Relaxed point defects in KAgSe (P4/nmm)

Each is one defect in a periodic cell, named by the atoms that it adds and removes. Nearby atoms may have rearranged, and its site needn't be the most stable one. Unless it was free, the lattice is the bulk crystal's, which may come from another functional.

One Se vacancy (Ag20K20Se19), relaxed in r2SCAN:
59
Lattice="4.5109 9.0217 -7.6894 4.5109 9.0217 7.6894 9.0217 -4.5109 7.6894" pbc="T T T"
K 5.639 10.149 -5.159
K 7.951 7.832 -2.58
K 7.956 12.462 -2.58
Se 10.168 5.598 -1.694
Se 5.631 5.722 -1.588
Se 10.066 10.142 -1.588
Ag 5.64 8.203 -0.11
Ag 7.585 10.151 -0.11
Ag 5.631 3.399 0.01
Ag 3.324 5.612 0.02
Ag 7.941 5.626 0.016
Ag 12.375 5.639 0.002
Ag 10.176 7.835 0.02
Ag 10.162 12.452 0.016
Ag 7.953 14.687 0.02
Se 7.915 7.884 1.645
Se 7.904 12.426 1.645
Se 3.377 3.368 1.703
Se 7.894 3.383 1.68
Se 12.411 3.398 1.703
Se 12.42 7.888 1.703
Se 12.405 12.405 1.68
K 10.142 1.075 2.523
K 5.646 5.691 2.523
K 10.097 10.157 2.523
K 5.645 1.135 2.643
K 10.143 5.632 2.643
K 10.156 14.654 2.643
K 5.639 10.149 2.651
K 7.87 -1.129 5.08
K 12.343 3.326 5.11
K 7.894 3.383 5.103
K 7.918 7.895 5.08
K 12.348 7.956 5.11
K 7.893 12.428 5.08
K 12.405 12.405 5.103
Se 10.109 1.109 5.996
Se 5.679 5.657 5.996
Se 10.131 10.19 5.996
Se 10.233 5.646 6.102
Se 5.639 10.149 6.065
Se 14.668 10.066 6.102
Ag 12.714 5.637 7.579
Ag 14.659 7.585 7.579
Ag 10.15 -1.098 7.691
Ag 7.879 1.12 7.699
Ag 10.136 3.336 7.706
Ag 7.909 5.646 7.699
Ag 5.638 7.864 7.691
Ag 10.123 7.953 7.709
Ag 7.924 10.149 7.691
Ag 12.358 10.162 7.706
Ag 14.668 12.389 7.699
Se 12.395 3.362 9.335
Se 12.384 7.904 9.335
Se 7.879 7.9 9.393
K 10.202 5.631 10.213
K 10.142 1.134 10.332
K 12.406 3.36 12.769
